Relaxed surfaces of VSBr (P21/m)

Miller indices refer to the conventional cell with roughly a = 4.8 Å, b = 3.5 Å, c = 8.0 Å, beta = 90.0°. A slab's termination, or an adsorbate's site, needn't be the most stable one. Unless it was free, the lattice is the bulk crystal's, which may come from another functional.

A (001) slab (4 Br, 4 S and 4 V atoms, net moment 8 μB), relaxed in r2SCAN+rVV10:
12
Lattice="3.5469 0 0 0 4.8825 0 0 0 27.5447" pbc="T T F"
Br 0.887 3.616 7.256
V 2.66 3.373 9.055
S 2.66 1.11 9.246
S 0.887 3.768 10.656
V 0.887 1.509 10.84
Br 2.66 1.259 12.633
Br 0.887 3.711 14.911
V 2.66 3.462 16.705
S 2.66 1.203 16.888
S 0.887 3.86 18.299
V 0.887 1.598 18.489
Br 2.66 1.354 20.289

A (102) slab (8 Br, 8 S and 8 V atoms, net moment 16 μB), relaxed in r2SCAN+rVV10:
24
Lattice="3.5469 0 0 0 12.319 0 0 0 26.3848" pbc="T T F"
Br 0.887 0.609 7.406
S 2.66 9.731 7.362
V 2.66 11.608 8.652
V 0.887 9.116 8.835
Br 2.66 7.574 9.798
S 0.887 10.901 10.167
Br 0.887 4.34 10.254
S 2.66 1.195 10.432
V 2.66 3.128 11.6
V 0.887 0.58 11.947
S 0.887 2.512 13.131
Br 0.887 8.351 13.144
Br 2.66 11.639 13.24
S 2.66 5.159 13.253
V 2.66 7.091 14.438
V 0.887 4.543 14.785
S 0.887 6.475 15.952
Br 2.66 3.331 16.131
S 2.66 9.088 16.218
Br 0.887 0.097 16.587
V 2.66 10.874 17.55
V 0.887 8.381 17.733
Br 2.66 7.061 18.979
S 0.887 10.258 19.023

A (10-2) slab (8 Br, 8 S and 8 V atoms, net moment 16 μB), relaxed in r2SCAN+rVV10:
24
Lattice="3.5469 0 0 0 12.4578 0 0 0 29.2092" pbc="T T F"
Br 2.66 6.37 7.246
V 0.887 6.94 8.982
S 2.66 8.226 9.937
Br 2.66 2.116 10.298
S 0.887 5.229 10.412
V 2.66 6.528 11.447
V 0.887 3.024 11.873
S 2.66 4.31 12.913
Br 0.887 7.419 13.011
Br 2.66 10.739 13.177
S 0.887 1.347 13.389
V 2.66 2.618 14.427
V 0.887 11.585 14.782
S 2.66 0.399 15.82
Br 0.887 3.465 16.032
Br 2.66 6.785 16.198
S 0.887 9.894 16.297
V 2.66 11.179 17.336
V 0.887 7.676 17.762
S 2.66 8.975 18.797
Br 0.887 12.088 18.912
S 0.887 5.978 19.273
V 2.66 7.263 20.227
Br 0.887 7.833 21.963

A (101) slab (8 Br, 8 S and 8 V atoms, net moment 16 μB), relaxed in r2SCAN+rVV10:
24
Lattice="3.5469 0 0 0 9.0057 0 0 0 29.9635" pbc="T T F"
S 2.66 7.376 7.327
Br 0.887 1.421 8.243
V 0.887 6.373 8.574
Br 2.66 4.628 9.076
V 2.66 8.823 9.08
S 0.887 7.739 10.333
S 2.66 1.17 11.405
Br 0.887 4.182 12.465
V 0.887 0.039 12.611
V 2.66 2.534 13.223
Br 2.66 7.407 13.378
S 0.887 1.405 14.42
S 2.66 3.794 15.544
Br 0.887 6.797 16.585
V 0.887 2.665 16.74
V 2.66 5.159 17.353
Br 2.66 1.017 17.498
S 0.887 4.029 18.559
S 2.66 6.466 19.631
Br 0.887 0.571 20.887
V 0.887 5.382 20.884
V 2.66 7.831 21.389
Br 2.66 3.778 21.721
S 0.887 6.829 22.636
